Relaxed surfaces of Sc3MoO6 (R-3)

Miller indices refer to the conventional cell with roughly a = 9.0 Å, c = 10.6 Å. A slab's termination, or an adsorbate's site, needn't be the most stable one. Unless it was free, the lattice is the bulk crystal's, which may come from another functional.

A (0001) slab with H added as an adsorbate (1 H, 16 Mo, 96 O and 48 Sc atoms, net moment 3 μB), relaxed in r2SCAN+U with the first 41 atoms held:
161
Lattice="8.9149 0 0 0 15.4411 0 0 0 28.9135" pbc="T T F"
Mo 0.104 0.15 5.937
O 5.191 0.822 7.044
O 1.135 11.753 7.044
O 2.617 2.814 7.086
O 5.597 4.045 7.071
O 0.667 8.651 7.096
O 7.174 10.574 7.117
O 1.613 15.254 7.236
O 8.275 1.483 7.252
O 7.953 14.126 7.448
O 3.45 6.364 7.495
O 6.117 7.551 7.534
O 3.742 9.276 7.619
Sc 7.389 3.423 7.693
Sc 2.291 4.735 7.734
Sc 3.71 15.054 7.671
Sc 8.09 7.319 7.796
Sc 2.946 11.104 7.77
Sc 6.751 12.461 7.784
Mo 4.471 2.563 7.999
Mo 0.008 10.257 7.955
Sc 5.277 5.789 8.213
Sc 2.379 7.901 8.225
Sc 6.752 0.258 8.29
Sc 1.351 1.775 8.287
O 0.51 3.65 8.34
O 7.387 5.39 8.341
O 0.966 6.313 8.295
Sc 5.688 9.4 8.265
O 5.006 11.455 8.286
O 2.919 13.188 8.313
Sc 0.84 13.389 8.294
O 5.456 14.075 8.343
O 3.306 1.004 9.031
O 6.395 2.326 9.034
O 3.684 4.23 9.092
O 7.862 8.822 9.108
O 1.68 10.274 9.138
O 8.225 11.974 9.07
Mo 0.004 5.134 9.717
Mo 4.446 12.877 9.709
O 2.606 7.905 10.347
O 7.081 0.122 10.374
O 1.038 1.521 10.369
O 5.238 6.064 10.369
O 5.502 9.255 10.375
O 0.808 13.775 10.373
Sc 3.665 4.652 11.05
Sc 3.056 0.834 11.058
Sc 6.675 2.232 11.059
O 7.956 3.908 11.11
O 1.558 4.93 11.105
O 8.321 6.607 11.08
Sc 7.517 8.572 11.076
Sc 2.177 9.95 11.077
O 3.489 11.629 11.085
Sc 8.123 12.365 11.083
O 6.022 12.65 11.062
O 3.873 14.317 11.108
Mo 4.45 7.73 11.415
Mo 0.003 15.437 11.431
O 5.059 1.117 11.807
O 2.898 2.77 11.828
O 5.426 3.811 11.811
O 7.355 10.517 11.847
Sc 0.821 3.09 11.887
Sc 6.713 5.477 11.864
Sc 1.372 6.887 11.87
O 0.593 8.841 11.863
Sc 5.27 10.807 11.87
O 0.962 11.553 11.873
Sc 2.27 13.186 11.885
Sc 5.835 14.604 11.87
O 8.138 1.665 12.514
O 3.386 6.231 12.5
O 6.286 7.556 12.508
O 3.682 9.406 12.511
O 7.854 13.923 12.507
O 1.843 15.274 12.504
Mo 4.465 2.573 13.192
Mo 8.907 10.3 13.232
O 0.768 3.466 13.911
O 7.062 5.31 13.901
O 1.052 6.644 13.893
O 5.237 11.198 13.908
O 2.632 13.03 13.91
O 5.521 14.376 13.9
Sc 3.074 5.984 14.522
Sc 6.644 7.39 14.541
Sc 3.635 9.773 14.535
Sc 7.544 13.702 14.537
Sc 2.201 15.125 14.531
O 3.503 1.326 14.568
Sc 8.101 2.069 14.556
O 6.019 2.361 14.582
O 3.857 4.032 14.561
O 7.935 9.056 14.597
O 1.559 10.092 14.595
O 8.316 11.748 14.62
Mo 8.897 5.145 14.986
Mo 4.463 12.87 14.989
O 7.366 0.214 15.327
Sc 5.267 0.498 15.33
O 0.978 1.238 15.327
Sc 2.273 2.925 15.346
O 5.04 6.263 15.316
O 2.893 7.93 15.31
O 5.409 8.956 15.325
O 0.597 13.983 15.287
Sc 5.851 4.3 15.364
Sc 0.784 8.21 15.351
Sc 6.698 10.636 15.359
Sc 1.408 12.033 15.355
O 1.819 5.013 16.039
O 8.116 6.811 16.035
O 6.298 12.751 16.045
O 3.663 14.533 16.041
O 7.86 3.628 16.066
O 3.426 11.341 16.05
Mo 4.445 7.708 16.695
Mo 0.021 15.418 16.689
O 5.207 0.862 17.337
O 2.66 2.773 17.318
O 5.478 4.104 17.344
O 0.768 8.631 17.315
O 6.99 10.543 17.377
O 1.158 11.85 17.381
O 8.407 1.421 18.079
Sc 2.028 4.934 18.122
O 3.5 6.487 18.117
O 5.988 7.468 18.065
O 3.95 9.192 18.077
Sc 3.108 11.079 18.125
Sc 6.633 12.623 18.127
O 7.934 14.237 18.08
Sc 3.639 14.898 18.125
O 1.555 15.104 18.076
Sc 7.698 3.456 18.226
Sc 8.106 7.096 18.181
Mo 4.489 2.54 18.4
Mo 8.906 10.302 18.416
Sc 1.509 1.771 18.624
Sc 5.343 5.584 18.649
Sc 6.661 0.437 18.667
Sc 2.173 8.112 18.656
Sc 5.984 9.452 18.705
Sc 0.76 13.254 18.734
O 0.715 3.594 18.932
O 7.282 5.347 18.908
O 1.006 6.488 18.884
O 5.441 14.181 18.993
O 5.1 11.373 19.148
O 2.855 13.036 19.176
O 3.318 1.087 19.34
O 6.334 2.302 19.345
O 7.769 8.822 19.339
O 1.845 10.024 19.324
O 8.193 12.042 19.369
O 3.784 4.274 19.542
H 3.582 4.027 20.447
Mo 4.373 12.711 20.471

A (0001) slab with H added as an adsorbate (1 H, 16 Mo, 96 O and 48 Sc atoms, net moment 3 μB), relaxed in r2SCAN+U with the first 41 atoms held:
161
Lattice="8.9149 0 0 0 15.4411 0 0 0 28.9135" pbc="T T F"
Mo 0.104 0.15 5.937
O 5.191 0.822 7.044
O 1.135 11.753 7.044
O 2.617 2.814 7.086
O 5.597 4.045 7.071
O 0.667 8.651 7.096
O 7.174 10.574 7.117
O 1.613 15.254 7.236
O 8.275 1.483 7.252
O 7.953 14.126 7.448
O 3.45 6.364 7.495
O 6.117 7.551 7.534
O 3.742 9.276 7.619
Sc 7.389 3.423 7.693
Sc 2.291 4.735 7.734
Sc 3.71 15.054 7.671
Sc 8.09 7.319 7.796
Sc 2.946 11.104 7.77
Sc 6.751 12.461 7.784
Mo 4.471 2.563 7.999
Mo 0.008 10.257 7.955
Sc 5.277 5.789 8.213
Sc 2.379 7.901 8.225
Sc 6.752 0.258 8.29
Sc 1.351 1.775 8.287
O 0.51 3.65 8.34
O 7.387 5.39 8.341
O 0.966 6.313 8.295
Sc 5.688 9.4 8.265
O 5.006 11.455 8.286
O 2.919 13.188 8.313
Sc 0.84 13.389 8.294
O 5.456 14.075 8.343
O 3.306 1.004 9.031
O 6.395 2.326 9.034
O 3.684 4.23 9.092
O 7.862 8.822 9.108
O 1.68 10.274 9.138
O 8.225 11.974 9.07
Mo 0.004 5.134 9.717
Mo 4.446 12.877 9.709
O 2.606 7.903 10.349
O 7.08 0.116 10.373
O 1.035 1.513 10.365
O 5.238 6.066 10.367
O 5.501 9.257 10.376
O 0.808 13.769 10.375
Sc 3.666 4.654 11.049
Sc 3.054 0.826 11.056
Sc 6.674 2.227 11.055
O 7.957 3.904 11.105
O 1.559 4.933 11.105
O 8.325 6.608 11.08
Sc 7.519 8.574 11.074
Sc 2.177 9.952 11.078
O 3.489 11.628 11.087
Sc 8.123 12.365 11.086
O 6.021 12.649 11.064
O 3.87 14.313 11.112
Mo 4.45 7.731 11.415
Mo 0 15.43 11.43
O 5.058 1.112 11.798
O 2.899 2.768 11.81
O 5.429 3.81 11.805
O 7.354 10.516 11.85
Sc 0.825 3.085 11.875
Sc 6.717 5.474 11.852
Sc 1.378 6.887 11.872
O 0.595 8.839 11.865
Sc 5.269 10.809 11.876
O 0.961 11.551 11.875
Sc 2.268 13.186 11.891
Sc 5.834 14.6 11.878
O 8.138 1.659 12.505
O 3.391 6.232 12.506
O 6.287 7.553 12.501
O 3.68 9.405 12.517
O 7.852 13.921 12.519
O 1.836 15.272 12.506
Mo 4.461 2.567 13.177
Mo 8.908 10.297 13.234
O 0.782 3.453 13.895
O 7.087 5.312 13.885
O 1.072 6.649 13.906
O 5.232 11.204 13.912
O 2.618 13.036 13.918
O 5.519 14.377 13.909
O 3.491 1.321 14.544
Sc 8.1 2.048 14.54
O 3.862 4.034 14.542
Sc 3.085 5.984 14.536
Sc 6.654 7.387 14.519
Sc 3.635 9.784 14.54
Sc 2.185 15.123 14.542
O 6.016 2.351 14.559
O 7.945 9.042 14.596
O 1.556 10.086 14.6
O 8.312 11.747 14.618
Sc 7.529 13.7 14.558
Mo 0.01 5.127 14.971
Mo 4.455 12.873 14.999
O 7.343 0.213 15.346
Sc 5.243 0.505 15.341
O 0.965 1.239 15.339
Sc 2.28 2.917 15.336
Sc 5.859 4.293 15.325
O 5.06 6.262 15.314
Sc 0.794 8.216 15.349
O 5.42 8.961 15.291
O 0.58 13.992 15.314
O 2.904 7.932 15.351
Sc 6.703 10.639 15.367
Sc 1.397 12.039 15.362
O 7.872 3.612 16.02
O 8.127 6.775 16.03
O 3.404 11.356 16.049
O 3.651 14.541 16.043
O 1.845 4.977 16.053
O 6.287 12.722 16.065
Mo 4.496 7.727 16.692
Mo 8.908 15.433 16.716
O 5.148 0.917 17.341
O 2.765 2.65 17.281
O 5.516 4.068 17.295
O 0.692 8.631 17.32
O 7.022 10.47 17.382
O 1.108 11.856 17.379
O 3.941 9.215 18.031
O 8.356 1.427 18.123
Sc 7.684 3.451 18.129
O 3.509 6.555 18.1
Sc 8.104 7.011 18.107
O 6.036 7.531 18.11
Sc 3.143 11.153 18.147
O 7.902 14.254 18.102
Sc 3.613 14.91 18.142
O 1.524 15.151 18.1
Sc 2.094 4.948 18.176
Sc 6.554 12.628 18.189
Mo 0.011 10.35 18.399
Mo 4.456 2.621 18.452
Sc 1.51 1.771 18.644
Sc 5.285 5.557 18.617
Sc 2.168 8.14 18.605
Sc 6.604 0.406 18.656
Sc 5.861 9.553 18.688
O 0.708 3.611 18.786
O 7.272 5.327 18.843
Sc 0.742 13.28 18.761
O 1.004 6.52 18.896
O 5.065 11.378 19.025
O 5.402 14.213 18.97
O 2.826 13.062 19.079
O 3.321 1.149 19.349
O 6.2 2.324 19.292
O 3.804 4.239 19.316
O 1.842 10.028 19.315
O 8.182 12.034 19.369
O 7.785 8.863 19.55
H 8.123 8.831 20.449
Mo 4.057 12.954 20.733

A (0001) slab with H added as an adsorbate (1 H, 16 Mo, 96 O and 48 Sc atoms, net moment 3 μB), relaxed in r2SCAN+U with the first 41 atoms held:
161
Lattice="8.9149 0 0 0 15.4411 0 0 0 28.9135" pbc="T T F"
Mo 0.104 0.15 5.937
O 5.191 0.822 7.044
O 1.135 11.753 7.044
O 2.617 2.814 7.086
O 5.597 4.045 7.071
O 0.667 8.651 7.096
O 7.174 10.574 7.117
O 1.613 15.254 7.236
O 8.275 1.483 7.252
O 7.953 14.126 7.448
O 3.45 6.364 7.495
O 6.117 7.551 7.534
O 3.742 9.276 7.619
Sc 7.389 3.423 7.693
Sc 2.291 4.735 7.734
Sc 3.71 15.054 7.671
Sc 8.09 7.319 7.796
Sc 2.946 11.104 7.77
Sc 6.751 12.461 7.784
Mo 4.471 2.563 7.999
Mo 0.008 10.257 7.955
Sc 5.277 5.789 8.213
Sc 2.379 7.901 8.225
Sc 6.752 0.258 8.29
Sc 1.351 1.775 8.287
O 0.51 3.65 8.34
O 7.387 5.39 8.341
O 0.966 6.313 8.295
Sc 5.688 9.4 8.265
O 5.006 11.455 8.286
O 2.919 13.188 8.313
Sc 0.84 13.389 8.294
O 5.456 14.075 8.343
O 3.306 1.004 9.031
O 6.395 2.326 9.034
O 3.684 4.23 9.092
O 7.862 8.822 9.108
O 1.68 10.274 9.138
O 8.225 11.974 9.07
Mo 0.004 5.134 9.717
Mo 4.446 12.877 9.709
O 2.606 7.904 10.349
O 7.079 0.122 10.373
O 1.041 1.522 10.367
O 5.239 6.064 10.37
O 5.501 9.253 10.376
O 0.807 13.773 10.371
Sc 3.059 0.836 11.059
Sc 6.672 2.233 11.058
O 7.955 3.909 11.109
Sc 3.667 4.653 11.052
O 1.56 4.932 11.103
O 8.323 6.607 11.082
Sc 7.518 8.571 11.075
Sc 2.177 9.95 11.077
O 3.489 11.628 11.085
Sc 8.122 12.365 11.082
O 6.021 12.649 11.063
O 3.873 14.318 11.106
Mo 4.449 7.728 11.418
Mo 0.003 15.437 11.425
O 5.058 1.12 11.812
O 2.901 2.773 11.829
O 5.427 3.812 11.815
O 7.354 10.516 11.848
Sc 0.825 3.092 11.882
Sc 6.715 5.476 11.864
Sc 1.376 6.886 11.872
O 0.594 8.84 11.864
Sc 5.269 10.806 11.87
O 0.96 11.552 11.872
Sc 2.27 13.186 11.883
Sc 5.833 14.605 11.87
O 8.139 1.666 12.503
O 3.386 6.228 12.508
O 6.286 7.554 12.507
O 3.681 9.405 12.513
O 7.854 13.924 12.505
O 1.842 15.275 12.499
Mo 4.465 2.576 13.2
Mo 8.906 10.3 13.232
O 0.773 3.472 13.902
O 7.066 5.311 13.905
O 1.055 6.653 13.9
O 5.236 11.199 13.909
O 2.629 13.028 13.905
O 5.518 14.374 13.898
Sc 8.102 2.061 14.538
Sc 3.078 5.981 14.543
Sc 6.641 7.391 14.535
Sc 3.637 9.774 14.538
Sc 7.54 13.703 14.535
Sc 2.199 15.13 14.528
O 3.502 1.329 14.571
O 6.018 2.364 14.588
O 3.87 4.03 14.583
O 7.938 9.054 14.598
O 1.558 10.089 14.597
O 8.314 11.747 14.619
Mo 8.912 5.143 14.986
Mo 4.457 12.872 14.988
O 7.365 0.213 15.314
Sc 5.263 0.5 15.336
O 0.971 1.235 15.31
O 5.043 6.267 15.324
O 2.898 7.937 15.33
Sc 0.793 8.213 15.338
O 5.415 8.958 15.319
O 0.595 13.983 15.284
Sc 2.264 2.931 15.355
Sc 5.865 4.311 15.368
Sc 6.696 10.639 15.359
Sc 1.405 12.039 15.35
O 7.88 3.609 16.038
O 1.833 5.011 16.041
O 8.106 6.806 16.038
O 6.294 12.751 16.044
O 3.648 14.533 16.036
O 3.421 11.343 16.051
Mo 4.461 7.718 16.708
Mo 0.016 15.421 16.682
O 5.207 0.848 17.335
O 2.608 2.757 17.325
O 0.722 8.624 17.318
O 5.62 4.151 17.388
O 6.964 10.539 17.382
O 1.148 11.865 17.376
O 8.385 1.42 18.063
O 3.453 6.55 18.106
Sc 8.112 7.193 18.126
O 5.983 7.43 18.116
O 3.938 9.201 18.083
Sc 3.099 11.091 18.126
Sc 6.615 12.629 18.128
O 7.917 14.244 18.071
Sc 3.626 14.92 18.121
O 1.534 15.126 18.091
Sc 7.655 3.369 18.15
Sc 2.056 4.897 18.199
Mo 4.464 2.591 18.409
Mo 8.889 10.327 18.409
Sc 6.631 0.425 18.676
Sc 1.494 1.788 18.667
Sc 5.153 5.539 18.73
Sc 2.14 8.115 18.665
Sc 5.954 9.453 18.717
Sc 0.749 13.271 18.73
O 0.619 3.61 18.929
O 0.937 6.504 18.919
O 5.422 14.177 19.004
O 7.299 5.337 19.147
O 5.085 11.377 19.158
O 2.839 13.042 19.172
O 3.313 1.102 19.322
O 6.324 2.296 19.336
O 3.715 4.307 19.343
O 7.761 8.846 19.333
O 1.826 10.035 19.311
O 8.181 12.056 19.366
H 7.977 5.259 19.83
Mo 4.35 12.72 20.477

A (0001) slab with H added as an adsorbate (1 H, 16 Mo, 96 O and 48 Sc atoms, net moment 3 μB), relaxed in r2SCAN+U with the first 41 atoms held:
161
Lattice="8.9149 0 0 0 15.4411 0 0 0 28.9135" pbc="T T F"
Mo 0.104 0.15 5.937
O 5.191 0.822 7.044
O 1.135 11.753 7.044
O 2.617 2.814 7.086
O 5.597 4.045 7.071
O 0.667 8.651 7.096
O 7.174 10.574 7.117
O 1.613 15.254 7.236
O 8.275 1.483 7.252
O 7.953 14.126 7.448
O 3.45 6.364 7.495
O 6.117 7.551 7.534
O 3.742 9.276 7.619
Sc 7.389 3.423 7.693
Sc 2.291 4.735 7.734
Sc 3.71 15.054 7.671
Sc 8.09 7.319 7.796
Sc 2.946 11.104 7.77
Sc 6.751 12.461 7.784
Mo 4.471 2.563 7.999
Mo 0.008 10.257 7.955
Sc 5.277 5.789 8.213
Sc 2.379 7.901 8.225
Sc 6.752 0.258 8.29
Sc 1.351 1.775 8.287
O 0.51 3.65 8.34
O 7.387 5.39 8.341
O 0.966 6.313 8.295
Sc 5.688 9.4 8.265
O 5.006 11.455 8.286
O 2.919 13.188 8.313
Sc 0.84 13.389 8.294
O 5.456 14.075 8.343
O 3.306 1.004 9.031
O 6.395 2.326 9.034
O 3.684 4.23 9.092
O 7.862 8.822 9.108
O 1.68 10.274 9.138
O 8.225 11.974 9.07
Mo 0.004 5.134 9.717
Mo 4.446 12.877 9.709
O 2.607 7.905 10.348
O 7.078 0.121 10.375
O 1.037 1.518 10.366
O 5.239 6.062 10.369
O 5.503 9.255 10.374
O 0.807 13.773 10.373
Sc 3.054 0.831 11.056
Sc 6.668 2.233 11.058
O 7.953 3.907 11.107
Sc 3.665 4.652 11.051
O 1.558 4.931 11.105
O 8.323 6.608 11.079
Sc 7.519 8.573 11.076
Sc 2.177 9.95 11.077
O 3.489 11.63 11.085
Sc 8.123 12.365 11.084
O 6.022 12.652 11.062
O 3.872 14.316 11.109
Mo 4.452 7.73 11.415
Mo 0.001 15.436 11.428
O 5.054 1.116 11.808
O 2.895 2.769 11.822
O 5.422 3.809 11.821
O 7.356 10.518 11.849
Sc 0.823 3.09 11.881
Sc 6.715 5.478 11.859
Sc 1.374 6.887 11.872
O 0.595 8.841 11.865
Sc 5.271 10.809 11.87
O 0.961 11.552 11.873
Sc 2.269 13.185 11.886
Sc 5.834 14.603 11.873
O 8.137 1.665 12.503
O 3.388 6.228 12.499
O 6.289 7.555 12.506
O 3.684 9.408 12.507
O 7.854 13.925 12.513
O 1.84 15.275 12.504
Mo 4.451 2.566 13.196
Mo 8.91 10.299 13.235
O 0.778 3.463 13.906
O 7.079 5.313 13.893
O 1.057 6.649 13.898
O 5.238 11.21 13.904
O 2.622 13.031 13.911
O 5.519 14.381 13.905
Sc 8.098 2.059 14.536
Sc 3.08 5.987 14.528
Sc 6.656 7.392 14.539
Sc 3.635 9.778 14.53
Sc 7.542 13.706 14.547
Sc 2.19 15.127 14.534
O 3.491 1.332 14.59
O 6.015 2.35 14.568
O 3.854 4.024 14.57
O 7.947 9.055 14.605
O 1.558 10.095 14.601
O 8.316 11.753 14.618
Mo 8.914 5.145 14.984
Mo 4.457 12.871 14.99
O 7.36 0.218 15.339
Sc 5.257 0.498 15.338
O 0.964 1.234 15.312
Sc 5.85 4.303 15.325
O 5.049 6.265 15.313
O 2.904 7.939 15.303
O 5.422 8.966 15.295
O 0.589 13.992 15.317
Sc 2.247 2.929 15.363
Sc 0.793 8.207 15.361
Sc 6.701 10.637 15.359
Sc 1.405 12.036 15.358
O 7.87 3.613 16.03
O 1.848 5.008 16.032
O 8.12 6.799 16.042
O 3.424 11.342 16.05
O 3.636 14.523 16.043
O 6.295 12.752 16.05
Mo 0.014 0.004 16.704
Mo 4.466 7.735 16.685
O 5.181 0.829 17.34
O 5.529 4.047 17.305
O 0.764 8.603 17.33
O 2.485 2.77 17.387
O 6.981 10.534 17.38
O 1.149 11.844 17.379
O 8.413 1.466 18.108
Sc 7.523 3.437 18.121
Sc 2.167 4.948 18.147
O 3.473 6.549 18.056
O 5.979 7.455 18.089
O 3.946 9.196 18.083
Sc 3.107 11.073 18.128
Sc 6.625 12.614 18.131
O 7.926 14.248 18.086
Sc 3.635 14.887 18.122
O 1.537 15.131 18.107
Sc 8.091 7.055 18.197
Mo 4.414 2.574 18.407
Mo 8.901 10.288 18.413
Sc 6.632 0.426 18.664
Sc 1.503 1.711 18.736
Sc 5.252 5.527 18.66
Sc 2.157 8.102 18.677
Sc 5.984 9.432 18.716
Sc 0.751 13.246 18.73
O 7.262 5.285 18.91
O 1.009 6.445 18.932
O 5.431 14.175 19.007
O 0.63 3.652 19.153
O 5.097 11.373 19.157
O 2.845 13.033 19.168
O 6.274 2.295 19.306
O 3.753 4.319 19.321
O 7.777 8.802 19.338
O 1.837 10.026 19.324
O 3.301 1.062 19.36
O 8.191 12.037 19.362
H 0.359 4.29 19.826
Mo 4.359 12.705 20.478

A (0001) slab (16 Mo, 96 O and 48 Sc atoms, net moment 2 μB), relaxed in r2SCAN+U with the first 41 atoms held:
160
Lattice="8.9149 0 0 0 15.4411 0 0 0 28.9135" pbc="T T F"
Mo 0.104 0.15 5.937
O 5.191 0.822 7.044
O 1.135 11.753 7.044
O 2.617 2.814 7.086
O 5.597 4.045 7.071
O 0.667 8.651 7.096
O 7.174 10.574 7.117
O 1.613 15.254 7.236
O 8.275 1.483 7.252
O 7.953 14.126 7.448
O 3.45 6.364 7.495
O 6.117 7.551 7.534
O 3.742 9.276 7.619
Sc 7.389 3.423 7.693
Sc 2.291 4.735 7.734
Sc 3.71 15.054 7.671
Sc 8.09 7.319 7.796
Sc 2.946 11.104 7.77
Sc 6.751 12.461 7.784
Mo 4.471 2.563 7.999
Mo 0.008 10.257 7.955
Sc 5.277 5.789 8.213
Sc 2.379 7.901 8.225
Sc 6.752 0.258 8.29
Sc 1.351 1.775 8.287
O 0.51 3.65 8.34
O 7.387 5.39 8.341
O 0.966 6.313 8.295
Sc 5.688 9.4 8.265
O 5.006 11.455 8.286
O 2.919 13.188 8.313
Sc 0.84 13.389 8.294
O 5.456 14.075 8.343
O 3.306 1.004 9.031
O 6.395 2.326 9.034
O 3.684 4.23 9.092
O 7.862 8.822 9.108
O 1.68 10.274 9.138
O 8.225 11.974 9.07
Mo 0.004 5.134 9.717
Mo 4.446 12.877 9.709
O 2.606 7.903 10.35
O 7.08 0.119 10.372
O 1.036 1.517 10.366
O 5.24 6.065 10.37
O 5.502 9.254 10.375
O 0.807 13.771 10.373
Sc 3.667 4.656 11.049
Sc 3.054 0.831 11.055
Sc 6.675 2.232 11.055
O 7.957 3.907 11.109
O 1.559 4.933 11.105
O 8.323 6.607 11.082
Sc 7.517 8.571 11.077
Sc 2.175 9.948 11.077
O 3.487 11.629 11.084
Sc 8.122 12.363 11.084
O 6.021 12.65 11.062
O 3.87 14.315 11.109
Mo 4.451 7.73 11.418
Mo 0 15.434 11.427
O 5.058 1.116 11.795
O 2.898 2.77 11.815
O 5.429 3.813 11.81
O 7.353 10.516 11.849
Sc 0.823 3.09 11.881
Sc 6.717 5.48 11.864
Sc 1.375 6.885 11.879
O 0.594 8.839 11.869
Sc 5.269 10.807 11.87
O 0.959 11.551 11.874
Sc 2.267 13.184 11.884
Sc 5.833 14.604 11.869
O 8.137 1.661 12.508
O 3.39 6.23 12.506
O 6.288 7.554 12.512
O 3.681 9.407 12.509
O 7.851 13.924 12.511
O 1.836 15.273 12.501
Mo 4.462 2.568 13.178
Mo 8.905 10.299 13.236
O 0.773 3.461 13.904
O 7.08 5.314 13.902
O 1.064 6.638 13.906
O 5.231 11.208 13.905
O 2.618 13.036 13.911
O 5.517 14.385 13.902
O 3.494 1.317 14.542
Sc 8.1 2.061 14.543
O 3.86 4.029 14.545
Sc 3.078 5.983 14.535
Sc 6.651 7.388 14.548
Sc 3.63 9.777 14.531
Sc 7.535 13.705 14.544
Sc 2.186 15.125 14.529
O 6.015 2.351 14.566
O 7.939 9.054 14.605
O 1.555 10.097 14.598
O 8.31 11.753 14.618
Mo 0.002 5.139 14.995
Mo 4.453 12.875 14.986
Sc 5.247 0.505 15.33
O 0.966 1.239 15.33
Sc 2.278 2.92 15.336
Sc 5.851 4.297 15.336
O 5.045 6.261 15.333
O 2.895 7.934 15.308
O 5.41 8.961 15.303
O 0.584 13.994 15.304
O 7.348 0.217 15.351
Sc 0.787 8.212 15.364
Sc 6.693 10.636 15.358
Sc 1.4 12.037 15.358
O 7.867 3.614 16.037
O 8.129 6.803 16.045
O 3.417 11.351 16.047
O 6.289 12.75 16.041
O 3.646 14.537 16.042
O 1.847 4.966 16.062
Mo 4.449 7.735 16.697
Mo 0.007 15.431 16.705
O 5.141 0.895 17.344
O 2.77 2.602 17.277
O 5.507 4.045 17.306
O 0.769 8.64 17.321
O 6.974 10.542 17.379
O 1.144 11.862 17.38
O 8.361 1.414 18.124
Sc 7.68 3.469 18.149
O 3.486 6.554 18.115
O 5.98 7.477 18.073
O 3.943 9.217 18.075
Sc 3.101 11.092 18.124
Sc 6.615 12.61 18.123
O 7.912 14.235 18.073
Sc 3.614 14.919 18.12
O 1.534 15.121 18.102
Sc 2.075 4.965 18.188
Sc 8.09 7.078 18.199
Mo 8.896 10.304 18.415
Mo 4.446 2.611 18.459
Sc 6.618 0.409 18.629
Sc 1.507 1.765 18.643
Sc 5.278 5.548 18.617
Sc 2.161 8.132 18.678
Sc 5.978 9.445 18.718
Sc 0.743 13.254 18.74
O 0.709 3.592 18.798
O 7.25 5.318 18.88
O 1.002 6.503 18.917
O 5.414 14.185 18.965
O 5.09 11.384 19.157
O 2.839 13.05 19.176
O 6.194 2.293 19.299
O 3.787 4.218 19.317
O 7.769 8.823 19.342
O 1.835 10.053 19.328
O 3.317 1.117 19.369
O 8.177 12.045 19.369
Mo 4.349 12.715 20.476
